Relaxed point defects in VCoAl (Cmcm)

Each is one defect in a periodic cell, named by the atoms that it adds and removes. Nearby atoms may have rearranged, and its site needn't be the most stable one. Unless it was free, the lattice is the bulk crystal's, which may come from another functional.

One V vacancy (Al20Co20V19), relaxed in PBEsol:
59
Lattice="-7.2188 -6.2467 0 -14.4376 0 0 5.775 0 -7.9039" pbc="T T T"
Co -14.352 -5.192 -6.922
Co -11.547 -5.196 -6.92
Co -8.669 -5.205 -6.921
Co -5.817 -5.196 -6.919
V -4.292 -3.302 -6.92
V -12.995 -3.227 -6.916
V -10.105 -3.196 -6.922
V -7.226 -3.202 -6.919
Co -1.458 -3.132 -6.923
Al -8.686 -0.971 -6.921
Al -5.75 -1.009 -6.923
Al -2.867 -1.011 -6.921
Al -0.035 -1.018 -6.921
Al 2.917 -0.963 -6.918
Al -15.926 -5.243 -5.066
Al -4.313 -5.277 -4.983
V -5.756 -3.055 -4.955
V -8.658 -3.042 -4.95
Co 1.428 -1.059 -4.96
Co -7.219 -1.039 -4.962
Al -12.977 -5.262 -4.933
Al -10.099 -5.258 -4.937
Al -7.224 -5.259 -4.933
V -0.008 -3.051 -4.946
V -11.549 -3.041 -4.922
V -2.885 -2.999 -4.912
Co -10.108 -1.086 -4.914
Co -4.304 -1.06 -4.946
Co -1.437 -1.051 -4.939
Co -17.314 -5.198 -3.008
Co -14.45 -5.199 -2.993
Co -11.538 -5.204 -2.953
Co -5.78 -5.198 -2.957
V -15.873 -3.218 -2.995
V -12.992 -3.213 -2.953
V -10.107 -3.216 -2.975
V -7.211 -3.21 -2.958
V -4.336 -3.218 -2.964
Al -11.556 -0.99 -2.961
Al -8.655 -0.982 -2.99
Al -5.773 -0.994 -2.978
Al -2.886 -0.986 -2.953
Al 0.011 -0.989 -2.962
Co -8.65 -5.193 -2.93
Al -18.749 -5.264 -1.01
Al -15.883 -5.254 -1.002
Al -13.002 -5.261 -1
V -11.531 -3.061 -0.983
V -5.78 -3.05 -1.003
V -14.436 -3.043 -0.997
V -8.656 -2.996 -1.024
V -2.887 -3.036 -0.991
Co -10.077 -1.063 -0.99
Co -4.348 -1.057 -0.974
Co -1.437 -1.088 -1.022
Co -12.997 -1.038 -0.978
Co -7.216 -1.047 -1.003
Al -10.078 -5.276 -0.942
Al -7.256 -5.243 -0.879

One Co vacancy (Al20Co19V20), relaxed in PBEsol:
59
Lattice="-7.2188 -6.2467 0 -14.4376 0 0 5.775 0 -7.9039" pbc="T T T"
Co -14.449 -5.196 -6.916
Co -11.608 -5.197 -6.913
Co -5.717 -5.197 -6.918
Co -2.876 -5.196 -6.915
V -10.089 -3.25 -6.908
V -7.236 -3.25 -6.924
V -13.006 -3.197 -6.92
V -4.319 -3.197 -6.912
V -1.444 -3.193 -6.916
Al -8.663 -0.998 -6.916
Al -5.789 -0.997 -6.916
Al -2.852 -0.955 -6.915
Al -0.035 -0.955 -6.917
Al 2.902 -0.997 -6.916
Al -10.073 -5.265 -4.998
Al -7.261 -5.264 -5.01
V -5.786 -3.061 -4.954
Co -4.324 -1.04 -4.954
Co 1.437 -1.037 -4.956
Al -15.878 -5.256 -4.931
Al -13.004 -5.259 -4.931
Al -4.32 -5.259 -4.934
V -11.541 -3.059 -4.94
V -8.663 -3 -4.907
V -2.887 -3.042 -4.923
V 0 -3.039 -4.942
Co -1.447 -1.095 -4.903
Co -10.108 -1.046 -4.935
Co -7.217 -1.05 -4.938
Co -11.55 -5.194 -2.964
Co -8.664 -5.193 -2.993
Co -5.783 -5.198 -2.983
V -15.888 -3.212 -2.958
V -12.984 -3.204 -2.977
V -10.116 -3.204 -2.951
V -7.212 -3.212 -2.97
V -4.331 -3.205 -2.964
Al -11.55 -0.987 -2.964
Al -8.666 -0.981 -2.954
Al -5.764 -0.986 -2.97
Al -2.898 -0.986 -2.958
Al 0.004 -0.981 -2.974
Co -17.317 -5.198 -2.945
Co -14.436 -5.193 -2.935
Al -18.78 -5.259 -0.994
Al -10.096 -5.259 -0.997
Al -7.222 -5.256 -0.997
V -11.56 -3.059 -0.988
V -2.877 -3.061 -0.974
V -14.437 -3 -1.021
V -8.662 -3.039 -0.986
V -5.776 -3.042 -1.005
Co -7.216 -1.095 -1.024
Co -12.992 -1.046 -0.993
Co -10.1 -1.037 -0.972
Co -4.339 -1.04 -0.974
Co -1.446 -1.05 -0.99
Al -15.839 -5.264 -0.918
Al -13.028 -5.265 -0.93

One Al vacancy (Al19Co20V20, net moment 2.5 μB), relaxed in PBEsol:
59
Lattice="-7.2188 -6.2467 0 -14.4376 0 0 5.775 0 -7.9039" pbc="T T T"
Co -8.738 -1.1 -7.006
Al 2.951 -0.978 -6.999
Co -14.44 -5.235 -6.941
Co -11.532 -5.181 -6.923
Co -8.662 -5.178 -6.927
Co -5.775 -5.199 -6.939
Co -2.888 -5.196 -6.882
V -12.981 -3.189 -6.933
V -10.092 -3.194 -6.897
V -7.227 -3.161 -6.936
V -4.326 -3.208 -6.915
V -1.441 -3.227 -6.933
Al -5.755 -0.979 -6.92
Al -2.877 -0.989 -6.922
Al -0.013 -0.988 -6.923
Al -15.87 -5.285 -4.98
Al -12.985 -5.254 -4.954
Al -7.215 -5.255 -4.955
V -8.659 -3.021 -4.952
V -2.892 -3.046 -4.956
V 0.009 -3.046 -4.972
Co -7.244 -1.053 -5
Co -10.106 -1.044 -4.975
Co 1.44 -1.05 -4.957
Al -10.106 -5.254 -4.94
Al -4.355 -5.26 -4.938
V -11.554 -3.022 -4.942
V -5.779 -3.034 -4.95
Co -1.445 -1.054 -4.928
Co -4.315 -1.045 -4.935
Co -17.322 -5.195 -2.981
Co -14.436 -5.198 -2.986
Co -11.548 -5.206 -2.963
Co -8.66 -5.15 -3.003
Co -5.796 -5.201 -2.951
V -15.881 -3.242 -3.017
V -13.006 -3.182 -2.97
V -10.105 -3.202 -2.972
V -7.224 -3.207 -2.979
V -4.323 -3.187 -2.965
Al -11.547 -0.982 -2.977
Al -8.664 -0.987 -2.983
Al -5.791 -0.987 -2.989
Al -2.843 -0.981 -2.906
Al -0.031 -0.979 -2.933
Al -7.278 -5.366 -0.956
Al -10.09 -5.283 -1.001
Al -18.749 -5.249 -0.999
Al -15.875 -5.235 -1.001
Al -13.014 -5.24 -1.001
V -8.659 -3.066 -0.992
V -5.793 -3.063 -0.997
V -14.453 -2.959 -0.989
V -11.543 -3.04 -0.999
V -2.881 -2.991 -1.011
Co -12.949 -1.053 -0.972
Co -7.229 -1.051 -1.004
Co -4.39 -1.051 -0.999
Co -10.087 -1.047 -0.998
